Relaxed structures from a DFT study of the aqueous equilibrium [Co(NH3)(H2O)5]²⁺ ⇌ [Co(NH3)(OH)(H2O)4]⁺ + H⁺

They can include metastable forms and fragments. Learned potentials proposed many of the starting structures.

A dissolved species with 12 outer waters (1 Co, 36 H, 1 N and 17 O atoms, charge +1, quartet), relaxed in B3LYP-D4 in a continuum of water:
55
pbc="F F F"
Co -0.127 0.015 -0.682
N -0.535 -2.083 -0.524
H 0.306 -2.625 -0.732
H -0.827 -2.349 0.419
H -1.264 -2.412 -1.159
O 1.203 -0.094 1.086
O 0.147 2.155 -0.817
O 1.493 -0.313 -1.898
O -1.516 0.085 -2.48
O -1.856 0.514 0.43
H 0.727 -0.441 1.889
H 1.851 -0.79 0.82
H 0.222 2.624 0.047
H 0.959 2.39 -1.328
H 2.055 0.478 -1.907
H -0.931 -0.05 -3.272
H -1.895 0.971 -2.582
H -2.546 -0.183 0.527
H -1.733 0.921 1.326
O -2.173 -2.657 2.532
H -2.734 -2.328 1.791
H -1.902 -3.55 2.271
O 2.817 -1.881 -0.244
H 3.76 -1.665 -0.272
H 2.392 -1.334 -0.977
O 0.483 -0.275 -4.23
H 0.63 -1.091 -4.731
H 0.974 -0.377 -3.324
O 0.426 3.324 1.683
H 0.445 4.284 1.816
H 1.348 2.999 1.847
O 2.387 2.562 -2.322
H 2.89 3.386 -2.242
H 2.123 2.497 -3.275
O 1.573 2.131 -4.902
H 1.145 1.248 -4.764
H 0.855 2.718 -5.183
O -0.183 -0.898 3.227
H -0.875 -1.563 2.993
H 0.307 -1.254 4.004
O -1.374 1.574 2.88
H -0.877 0.769 3.152
H -0.7 2.223 2.577
O 2.776 2.01 1.854
H 3.122 1.825 2.74
H 2.264 1.2 1.6
O -3.695 -1.518 0.537
H -4.611 -1.291 0.753
H -3.682 -1.721 -0.435
O -3.381 -1.91 -2.121
H -2.783 -1.159 -2.35
H -4.151 -1.82 -2.703
O 1.211 -1.881 5.403
H 1.358 -1.208 6.087
H 2.102 -2.182 5.164
